Relaxed point defects in Sb16Se21S3 (P-1)

Each is one defect in a periodic cell, named by the atoms that it adds and removes. Nearby atoms may have rearranged, and its site needn't be the most stable one. Unless it was free, the lattice is the bulk crystal's, which may come from another functional.

One interstitial Sb atom (S6Sb33Se42, charge +5), loosely relaxed in r2SCAN+rVV10:
81
Lattice="14.0461 -0.0598 -0.0015 -5.0119 13.1232 -0.0068 4.5357 6.5214 11.9805" pbc="T T T"
Se 1.511 5.063 0.057
Sb 10.346 1.245 0.241
Sb 12.304 4.475 0.233
Sb 3.27 11.24 0.161
S 3.097 1.516 0.565
Se 9.759 11.387 0.56
Se 5.446 4.802 0.671
Se 7.241 8.09 0.656
Se 1.058 10.383 1.399
Se 10.103 3.595 1.467
Se 3.174 13.555 1.509
Se -1.325 6.802 1.576
Sb 4.683 7.853 1.706
Sb 7.125 10.822 1.688
Sb 14.233 0.913 1.751
Sb 3.626 3.477 2.152
Se 1.804 8.307 2.388
Se 4.514 10.419 2.418
Se 6.674 13.484 2.421
Sb 0.777 5.471 2.548
Se 13.266 3.371 2.661
Se 5.584 2.126 3.342
Se 7.986 5.34 3.434
Se -1.529 11.894 3.405
S 10.243 8.577 3.54
Sb 12.718 9.168 4.229
Sb 8.434 2.769 4.309
Sb 10.602 6.024 4.266
Sb 1.066 12.377 4.294
Se 4.343 5.366 4.423
Se 6.672 8.618 4.398
Se 8.973 11.906 4.435
Se -2.903 15.267 4.421
Se 10.948 3.248 5.347
Se 1.459 9.835 5.296
Se 3.865 13.012 5.328
S 13.124 6.578 5.366
Sb 6.707 6.231 5.578
Sb 8.967 9.438 5.562
Sb 11.236 12.718 5.568
Sb -0.633 16.094 5.644
Sb 14.098 3.516 6.371
Sb 2.329 6.85 6.354
Sb 4.54 10.175 6.377
Sb 6.865 13.323 6.376
S 0.309 13.101 6.509
Se 9.622 6.572 6.617
Se 11.931 9.87 6.597
Se 2.378 16.365 6.624
Se 16.356 4.384 7.53
Se 4.532 7.69 7.531
Se 9.128 14.258 7.522
Se 6.798 10.959 7.593
Sb 2.87 13.604 7.644
Sb 12.395 7.121 7.656
Sb 0.674 10.489 7.699
Sb 5.103 16.935 7.756
Se 15.016 7.734 8.416
S 3.185 11.014 8.351
Se 7.733 17.567 8.438
Se 5.507 14.276 8.514
Se 9.374 9.221 9.425
Se 11.465 12.57 9.427
Se -0.393 15.84 9.443
Se 6.982 6.21 9.463
Sb 9.061 11.777 10.223
Sb 11.127 15.28 10.169
Sb 4.187 5.584 10.255
Sb 6.795 8.733 10.297
Se 12.804 9.275 10.353
Se 3.063 15.951 10.399
Se 10.538 5.908 10.508
Se 15.099 12.544 10.455
Se 3.996 8.154 11.303
Se 8.274 14.756 11.26
S 10.879 17.918 11.365
Sb 12.856 11.601 11.636
Sb 14.927 15.036 11.587
Sb 3.133 18.325 11.597
Sb 10.692 8.309 11.657
Sb 5.63 14.252 11.801

One interstitial Sb atom (S6Sb33Se42, charge +3), relaxed in r2SCAN+rVV10:
81
Lattice="14.0461 -0.0598 -0.0015 -5.0119 13.1232 -0.0068 4.5357 6.5214 11.9805" pbc="T T T"
S 2.675 1.794 0.241
Sb 10.233 1.28 0.343
Sb -1.515 4.657 0.329
Sb 0.763 7.965 0.366
Sb 3.036 11.184 0.389
Se 5.152 4.849 0.571
Se 7.45 8.105 0.634
Se 9.725 11.432 0.603
Se 10.271 3.665 1.504
Se -1.484 7.078 1.548
Sb 14.113 1.102 1.64
Sb 2.339 4.41 1.62
Se 0.813 10.362 1.569
Se 3.007 13.568 1.58
Sb 4.71 7.601 1.731
Sb 7.032 10.827 1.702
Se 13.815 3.723 2.509
Se 2.075 6.992 2.507
Se 4.397 10.257 2.495
Se 6.614 13.518 2.472
Sb -1.251 14.08 2.542
Se 8.04 5.32 3.511
Se 5.892 2.054 3.642
S 10.344 8.538 3.664
Se -1.459 11.729 3.691
Sb 8.659 2.744 4.318
Sb 10.593 5.996 4.278
Se 6.773 8.595 4.434
Sb 12.889 8.824 4.385
Sb 1.405 12.28 4.421
Se -2.737 15.139 4.443
Se 4.505 5.285 4.519
Se 9.059 11.83 4.495
Se 11.121 3.26 5.39
Se 1.578 9.691 5.376
Se 3.912 13.038 5.37
S 13.194 6.501 5.494
Sb 6.755 6.239 5.681
Sb 9.009 9.388 5.67
Sb 11.197 12.61 5.819
Sb -0.398 16.109 5.811
Sb 2.367 6.781 6.315
Sb 4.588 10.12 6.312
Sb 6.898 13.362 6.304
Sb 14.083 3.592 6.396
S 0.497 12.943 6.62
Se 2.499 16.349 6.625
Se 9.732 6.526 6.675
Se 12.054 9.797 6.674
Se 9.177 14.284 7.447
Se 16.39 4.315 7.511
Se 4.542 7.698 7.499
Se 6.827 10.993 7.505
Sb 12.454 7.116 7.818
Sb 0.787 10.404 7.789
Sb 2.928 13.57 7.759
Sb 5.216 16.892 7.826
S 3.3 10.996 8.351
Se 15.091 7.617 8.48
Se 5.625 14.26 8.483
Se 7.83 17.54 8.529
Se 6.862 6.133 9.382
Se 9.118 9.357 9.359
Se 11.447 12.63 9.423
Se -0.328 15.935 9.452
Sb 6.414 8.85 9.963
Sb 8.837 12.038 10.191
Sb -0.759 18.579 10.241
Sb 11.086 15.33 10.272
Se 10.492 6.03 10.371
Se 12.672 9.27 10.424
Se 15.007 12.583 10.411
Se 3.223 15.971 10.439
Se 3.754 8.256 11.243
Se 6.023 11.55 11.237
Se 8.385 14.731 11.341
S 10.778 17.884 11.418
Sb 10.379 8.469 11.5
Sb 3.17 18.407 11.491
Sb 12.703 11.723 11.575
Sb 14.999 15.015 11.617

One interstitial Sb atom (S6Sb33Se42, charge +4, atomic moments summing to 0.7 μB), loosely relaxed in r2SCAN+rVV10:
81
Lattice="14.0461 -0.0598 -0.0015 -5.0119 13.1232 -0.0068 4.5357 6.5214 11.9805" pbc="T T T"
Sb 10.314 1.243 0.196
Sb 1.054 7.901 0.2
Sb 3.136 11.223 0.162
Sb 12.498 4.427 0.301
Se 1.549 4.978 0.401
S 3.148 1.474 0.545
Se 5.462 4.788 0.637
Se 7.349 8.1 0.604
Se 9.748 11.436 0.584
Se 0.882 10.473 1.334
Se 10.128 3.615 1.386
Se 3.135 13.552 1.479
Sb 7.105 10.785 1.649
Se -1.237 6.821 1.719
Sb 4.714 7.792 1.739
Sb 14.142 0.929 1.753
Sb 3.585 3.484 2.044
Se 4.458 10.377 2.387
Se 6.612 13.435 2.389
Se 13.1 3.342 2.702
Se 2.035 7.928 2.661
Sb 0.773 5.47 2.876
Se 5.625 2.091 3.363
Se 7.967 5.344 3.412
Se -1.549 11.91 3.403
S 10.245 8.587 3.529
Sb 12.734 9.194 4.215
Sb 1.055 12.385 4.244
Sb 8.416 2.761 4.255
Sb 10.573 6.029 4.253
Se 4.344 5.353 4.413
Se 6.675 8.613 4.385
Se 8.971 11.906 4.401
Se -2.905 15.265 4.382
Se 10.949 3.263 5.341
Se 1.444 9.819 5.303
Se 3.853 13.01 5.285
S 13.115 6.582 5.353
Sb 8.966 9.441 5.549
Sb 6.694 6.231 5.578
Sb 11.201 12.731 5.568
Sb -0.627 16.075 5.597
Sb 4.522 10.176 6.339
Sb 6.819 13.351 6.329
Sb 14.101 3.515 6.36
Sb 2.322 6.842 6.364
S 0.317 13.074 6.484
Se 9.609 6.591 6.6
Se 11.93 9.874 6.587
Se 2.396 16.358 6.593
Se 16.351 4.369 7.533
Se 4.529 7.7 7.512
Se 6.778 10.976 7.547
Se 9.099 14.256 7.494
Sb 2.888 13.6 7.62
Sb 12.416 7.099 7.662
Sb 0.662 10.52 7.679
Sb 5.088 16.901 7.743
S 3.191 11.019 8.328
Se 15.013 7.73 8.42
Se 7.741 17.555 8.429
Se 5.509 14.272 8.478
Se 9.355 9.264 9.381
Se 11.439 12.595 9.4
Se -0.36 15.919 9.43
Se 6.962 6.214 9.461
Sb 9.048 11.838 10.214
Sb 11.106 15.372 10.2
Sb -0.761 18.697 10.239
Se 10.531 6.005 10.333
Sb 6.811 8.718 10.306
Se 12.816 9.291 10.321
Se 15.128 12.599 10.446
Se 3.156 15.899 10.414
Se 3.95 8.215 11.308
Se 8.292 14.718 11.317
S 10.848 17.89 11.339
Sb 10.671 8.358 11.588
Sb 12.897 11.648 11.579
Sb 14.934 15.059 11.573
Sb 3.322 18.266 11.599

One interstitial Sb atom (S6Sb33Se42, charge +2, atomic moments summing to 0.5 μB), relaxed in r2SCAN+rVV10:
81
Lattice="14.0461 -0.0598 -0.0015 -5.0119 13.1232 -0.0068 4.5357 6.5214 11.9805" pbc="T T T"
Sb 10.261 1.288 0.314
Sb -1.514 4.661 0.311
Sb 0.769 7.939 0.34
Sb 3.067 11.172 0.358
S 2.496 1.917 0.49
Se 5.132 4.833 0.644
Se 7.471 8.096 0.648
Se 9.728 11.462 0.667
Se 10.276 3.661 1.495
Se -1.478 7.081 1.536
Se 0.806 10.391 1.505
Se 2.989 13.577 1.522
Sb 14.097 1.12 1.736
Sb 2.313 4.431 1.725
Sb 7.024 10.853 1.732
Sb 4.68 7.618 1.768
Sb -0.844 13.823 2.015
Se 13.763 3.761 2.532
Se 2.056 7.087 2.528
Se 4.374 10.282 2.514
Se 6.535 13.504 2.483
Se 8.045 5.298 3.511
Se 5.849 2.066 3.609
S 10.348 8.538 3.648
Se -1.483 11.773 3.639
Sb 8.604 2.69 4.282
Sb 10.62 5.98 4.272
Sb 12.9 8.891 4.337
Sb 1.333 12.323 4.417
Se -2.796 15.199 4.391
Se 4.458 5.309 4.48
Se 6.793 8.577 4.461
Se 9.028 11.86 4.463
Se 11.125 3.228 5.349
S 13.219 6.512 5.447
Se 1.579 9.699 5.374
Se 3.906 13.018 5.37
Sb 6.742 6.194 5.669
Sb 9.048 9.409 5.658
Sb 11.16 12.79 5.708
Sb -0.615 16.096 5.708
Sb 14.138 3.531 6.337
Sb 6.879 13.345 6.339
Sb 2.369 6.802 6.353
Sb 4.58 10.118 6.369
Se 9.726 6.524 6.65
S 0.457 12.964 6.622
Se 2.552 16.308 6.621
Se 12.095 9.783 6.655
Se 16.397 4.332 7.536
Se 4.57 7.686 7.534
Se 6.841 10.964 7.543
Se 9.15 14.26 7.486
Sb 2.91 13.598 7.734
Sb 12.47 7.098 7.754
Sb 0.762 10.42 7.769
Sb 5.229 16.875 7.764
S 3.289 10.999 8.376
Se 15.088 7.636 8.491
Se 5.6 14.247 8.496
Se 7.86 17.521 8.479
Se 6.898 6.166 9.466
Se 9.105 9.31 9.453
Se 11.429 12.613 9.451
Se -0.322 15.959 9.477
Sb 6.44 8.834 10.059
Se 10.536 6.003 10.342
Sb 8.842 12.004 10.254
Sb 11.096 15.323 10.293
Sb -0.736 18.593 10.296
Se 12.725 9.297 10.383
Se 14.973 12.605 10.432
Se 3.215 15.903 10.388
Se 3.733 8.254 11.32
Se 6.018 11.577 11.321
Se 8.392 14.722 11.357
S 10.796 17.884 11.431
Sb 10.524 8.393 11.533
Sb 3.29 18.292 11.505
Sb 12.688 11.737 11.608
Sb 14.977 15.021 11.644

S in place of one Sb atom (S7Sb31Se42, charge +1), loosely relaxed in r2SCAN+rVV10:
80
Lattice="14.0461 -0.0598 -0.0015 -5.0119 13.1232 -0.0068 4.5357 6.5214 11.9805" pbc="T T T"
Sb 10.366 1.247 0.338
Sb -1.466 4.666 0.337
Sb 0.792 7.888 0.396
Sb 3.028 11.144 0.362
S 2.789 1.695 0.503
Se 5.193 4.859 0.592
Se 7.474 8.092 0.613
Se 9.749 11.373 0.603
Se 10.33 3.657 1.481
Se 3.071 13.568 1.513
Se -1.461 7.032 1.596
Se 0.824 10.303 1.582
Sb 14.289 1.032 1.675
Sb 2.477 4.294 1.67
Sb 4.704 7.578 1.734
Sb 7.021 10.831 1.693
Se 13.894 3.661 2.477
Se 2.119 6.956 2.519
Se 4.397 10.26 2.488
Se 6.651 13.502 2.465
Se 8.08 5.331 3.446
Se 5.749 1.986 3.46
Se -1.63 11.747 3.708
S 10.512 8.82 3.835
Sb 8.291 2.723 4.122
Sb 1.219 12.352 4.329
Se -2.722 15.059 4.318
Se 6.911 8.586 4.358
Se 4.497 5.281 4.474
Sb 10.901 5.895 4.45
S 12.294 9.53 4.538
Se 8.946 11.923 4.518
Se 11.088 3.265 5.333
Se 1.592 9.701 5.346
Se 3.822 13.023 5.293
S 13.286 6.443 5.509
Sb 6.827 6.177 5.596
Sb -0.526 15.993 5.604
Sb 11.036 12.888 5.84
Sb 8.765 9.63 5.871
Sb 4.38 10.133 6.238
Sb 14.063 3.665 6.294
Sb 2.45 6.739 6.297
Sb 6.843 13.385 6.32
S 0.41 12.973 6.573
Se 2.489 16.354 6.568
Se 9.777 6.548 6.69
Se 12.029 9.829 6.787
Se 16.385 4.319 7.504
Se 4.595 7.718 7.461
Se 6.793 10.998 7.486
Se 9.092 14.305 7.477
Sb 0.808 10.363 7.735
Sb 2.853 13.62 7.651
Sb 5.164 16.922 7.744
Sb 12.556 7.022 7.792
S 3.306 11.019 8.325
Se 15.168 7.616 8.468
Se 5.538 14.264 8.46
Se 7.836 17.481 8.51
Se 9.167 9.325 9.437
Se 11.463 12.633 9.418
Se -0.295 15.9 9.434
Se 6.933 6.074 9.455
Sb 6.534 8.741 10.218
Sb 8.847 12.002 10.204
Sb -0.706 18.555 10.233
Se 12.705 9.292 10.335
Sb 11.124 15.316 10.253
Se 10.51 6.017 10.404
Se 15.045 12.556 10.383
Se 3.255 15.927 10.443
Se 3.849 8.173 11.298
Se 6.121 11.482 11.305
Se 8.402 14.725 11.342
S 10.79 17.887 11.404
Sb 12.76 11.705 11.543
Sb 10.504 8.438 11.564
Sb 15.03 14.975 11.6
Sb 3.227 18.326 11.596

Se in place of one Sb atom (S6Sb31Se43, charge +1), loosely relaxed in r2SCAN+rVV10:
80
Lattice="14.0461 -0.0598 -0.0015 -5.0119 13.1232 -0.0068 4.5357 6.5214 11.9805" pbc="T T T"
Sb 10.385 1.234 0.305
Sb -1.392 4.631 0.278
Sb 0.724 7.924 0.348
Sb 3.107 11.051 0.287
S 2.747 1.716 0.576
Se 9.699 11.396 0.6
Se 7.414 8.111 0.679
Se 5.231 4.816 0.78
Se 10.386 3.651 1.47
Se -1.501 7.022 1.527
Se 0.83 10.329 1.486
Se 3.095 13.501 1.486
Sb 14.306 1.009 1.686
Sb 7.036 10.824 1.716
Sb 2.371 4.322 1.751
Sb 4.631 7.649 1.811
Se 13.84 3.678 2.475
Se 2.025 7.006 2.518
Se 4.352 10.287 2.492
Se 6.64 13.505 2.461
Se 5.755 2.033 3.445
Se 8.031 5.325 3.451
Se -1.509 11.911 3.46
S 10.292 8.572 3.599
Sb 8.377 2.681 4.21
Sb 1.118 12.467 4.213
Sb 10.688 5.995 4.3
Sb 12.824 9.157 4.263
Se 4.448 5.318 4.396
Se 6.742 8.617 4.42
Se 9.006 11.886 4.434
Se -2.832 15.231 4.377
Se 11.088 3.237 5.337
Se 1.525 9.752 5.285
Se 3.867 13.034 5.299
S 13.178 6.575 5.421
Sb 6.714 6.212 5.579
Sb 9.026 9.44 5.606
Sb 11.226 12.765 5.587
Sb -0.573 16.059 5.566
Sb 2.327 6.825 6.348
Sb 14.142 3.501 6.367
Sb 4.585 10.152 6.359
Sb 6.869 13.367 6.365
S 0.377 13.029 6.496
Se 9.69 6.553 6.631
Se 12.002 9.857 6.628
Se 2.494 16.35 6.594
Se 16.4 4.364 7.541
Se 4.554 7.695 7.502
Se 9.133 14.249 7.548
Se 6.832 10.978 7.571
Sb 2.894 13.626 7.628
Sb 12.441 7.107 7.709
Sb 0.741 10.457 7.657
Sb 5.205 16.888 7.722
S 3.245 11.019 8.331
Se 15.061 7.694 8.456
Se 5.533 14.259 8.489
Se 7.825 17.562 8.486
Se -0.363 15.91 9.447
Se 6.895 6.105 9.455
Se 9.264 9.412 9.634
Se 11.384 12.497 9.597
Sb -0.677 18.545 10.175
Sb 6.489 8.867 10.314
Se 14.915 12.584 10.346
Se 10.421 6.128 10.354
Sb 10.98 15.336 10.354
Se 12.754 9.256 10.491
Se 9.205 11.739 10.504
Se 3.197 15.939 10.455
Se 3.848 8.213 11.308
Se 6.167 11.504 11.328
Se 8.374 14.663 11.368
S 10.731 17.861 11.427
Sb 14.95 15 11.602
Sb 3.174 18.362 11.584
Sb 12.888 11.621 11.742
Sb 10.647 8.318 11.8

Sb in place of one S atom (S5Sb33Se42, charge -1), loosely relaxed in r2SCAN+rVV10:
80
Lattice="14.0461 -0.0598 -0.0015 -5.0119 13.1232 -0.0068 4.5357 6.5214 11.9805" pbc="T T T"
Sb 10.337 1.255 0.348
Sb -1.448 4.582 0.298
Sb 0.855 7.873 0.341
Sb 3.093 11.153 0.338
S 2.792 1.698 0.543
Se 5.18 4.863 0.617
Se 7.463 8.107 0.62
Se 9.726 11.377 0.612
Se 10.353 3.643 1.514
Se -1.409 6.983 1.498
Se 0.877 10.298 1.528
Se 3.087 13.548 1.554
Sb 14.277 1.024 1.721
Sb 2.477 4.267 1.698
Sb 7.036 10.825 1.722
Sb 4.7 7.597 1.768
Se 13.885 3.663 2.48
Se 2.106 6.965 2.513
Se 4.39 10.268 2.5
Se 6.65 13.5 2.482
Sb 10.172 8.647 3.225
Se 5.771 2.021 3.501
Se 7.982 5.301 3.48
Se -1.48 11.939 3.487
Sb 10.632 5.983 4.183
Sb 12.83 9.172 4.162
Sb 8.375 2.675 4.274
Sb 1.139 12.457 4.275
Se -2.807 15.229 4.405
Se 4.445 5.307 4.47
Se 6.657 8.614 4.506
Se 8.98 11.959 4.504
Se 11.14 3.101 5.428
S 13.207 6.545 5.394
Se 1.679 9.755 5.386
Se 3.875 13.029 5.377
Sb 6.712 6.21 5.645
Sb 8.99 9.454 5.644
Sb 11.224 12.782 5.622
Sb -0.561 16.046 5.627
Sb 14.101 3.55 6.365
Sb 2.319 6.838 6.377
Sb 4.539 10.151 6.421
Sb 6.837 13.392 6.414
Se 9.712 6.537 6.567
Se 12.052 9.828 6.575
S 0.396 13.022 6.553
Se 2.488 16.346 6.648
Se 9.133 14.288 7.542
Se 16.378 4.369 7.561
Sb 12.423 7.13 7.64
Se 4.535 7.69 7.567
Se 6.792 10.997 7.647
Sb 0.745 10.426 7.699
Sb 2.905 13.603 7.714
Sb 5.247 16.883 7.757
S 3.249 11.025 8.431
Se 15.044 7.677 8.492
Se 7.836 17.572 8.507
Se 5.545 14.257 8.584
Se -0.317 15.913 9.44
Se 6.928 6.078 9.496
Se 9.192 9.314 9.474
Se 11.471 12.61 9.457
Sb 6.549 8.756 10.24
Sb 8.859 11.98 10.204
Sb 11.107 15.309 10.248
Sb -0.713 18.562 10.231
Se 10.497 6.041 10.429
Se 12.711 9.274 10.44
Se 15.009 12.549 10.427
Se 3.236 15.942 10.474
Se 3.855 8.169 11.327
Se 6.123 11.475 11.33
Se 8.404 14.724 11.357
S 10.79 17.88 11.427
Sb 10.483 8.441 11.634
Sb 12.752 11.699 11.606
Sb 14.994 14.99 11.626
Sb 3.243 18.328 11.63

Sb in place of one Se atom (S6Sb33Se41, charge -1), relaxed in r2SCAN+rVV10:
80
Lattice="14.0461 -0.0598 -0.0015 -5.0119 13.1232 -0.0068 4.5357 6.5214 11.9805" pbc="T T T"
Sb 10.354 1.258 0.343
Sb -1.44 4.598 0.326
Sb 3.093 11.124 0.331
Sb 0.839 7.846 0.369
S 2.816 1.67 0.595
Se 5.218 4.832 0.668
Se 7.46 8.094 0.656
Se 9.729 11.378 0.65
Se 10.364 3.651 1.521
Se -1.433 6.994 1.547
Se 0.865 10.275 1.528
Se 3.11 13.524 1.555
Sb 14.286 1.009 1.73
Sb 2.501 4.244 1.722
Sb 7.031 10.828 1.722
Sb 4.71 7.587 1.773
Se 13.898 3.663 2.489
Se 2.105 6.949 2.524
Se 4.388 10.255 2.494
Se 6.653 13.497 2.481
Se 5.757 2.028 3.47
Se 7.981 5.339 3.453
S 10.291 8.584 3.497
Se -1.511 11.933 3.451
Sb 8.395 2.694 4.223
Sb 12.71 9.161 4.228
Sb 1.137 12.44 4.231
Sb 10.618 6.087 4.264
Se 6.716 8.59 4.413
Se 9.031 11.917 4.41
Se -2.824 15.257 4.403
Se 4.408 5.321 4.469
Se 11.047 3.322 5.331
Se 1.456 9.75 5.297
Se 3.865 13.04 5.289
S 13.113 6.617 5.418
Sb 6.714 6.204 5.607
Sb 11.244 12.771 5.579
Sb -0.548 16.042 5.583
Sb 8.914 9.514 5.708
Sb 4.547 10.087 6.331
Sb 6.931 13.409 6.303
Sb 14.144 3.56 6.369
Sb 2.319 6.806 6.377
S 0.379 13.034 6.502
Se 9.621 6.619 6.626
Se 11.941 9.888 6.628
Se 2.483 16.353 6.6
Se 4.514 7.685 7.549
Se 9.148 14.311 7.524
Se 16.377 4.371 7.594
Sb 2.92 13.601 7.635
Sb 12.384 7.156 7.705
Sb 0.701 10.475 7.659
Sb 6.966 10.893 7.656
Sb 5.19 16.927 7.72
S 3.226 11.012 8.312
Se 5.556 14.277 8.44
Se 15.008 7.708 8.462
Se 7.803 17.597 8.48
Se 6.938 6.048 9.494
Se 11.492 12.598 9.456
Se -0.295 15.89 9.48
Se 9.23 9.275 9.565
Sb 8.865 11.939 10.244
Sb 6.581 8.737 10.28
Sb 11.127 15.276 10.277
Sb -0.69 18.541 10.264
Se 15.041 12.552 10.426
Se 10.5 6.032 10.468
Se 12.712 9.265 10.486
Se 3.244 15.9 10.461
Se 3.87 8.169 11.335
Se 6.163 11.438 11.326
Se 8.401 14.704 11.362
S 10.783 17.877 11.432
Sb 12.763 11.71 11.609
Sb 3.243 18.294 11.627
Sb 10.509 8.416 11.739
Sb 15.042 14.951 11.654
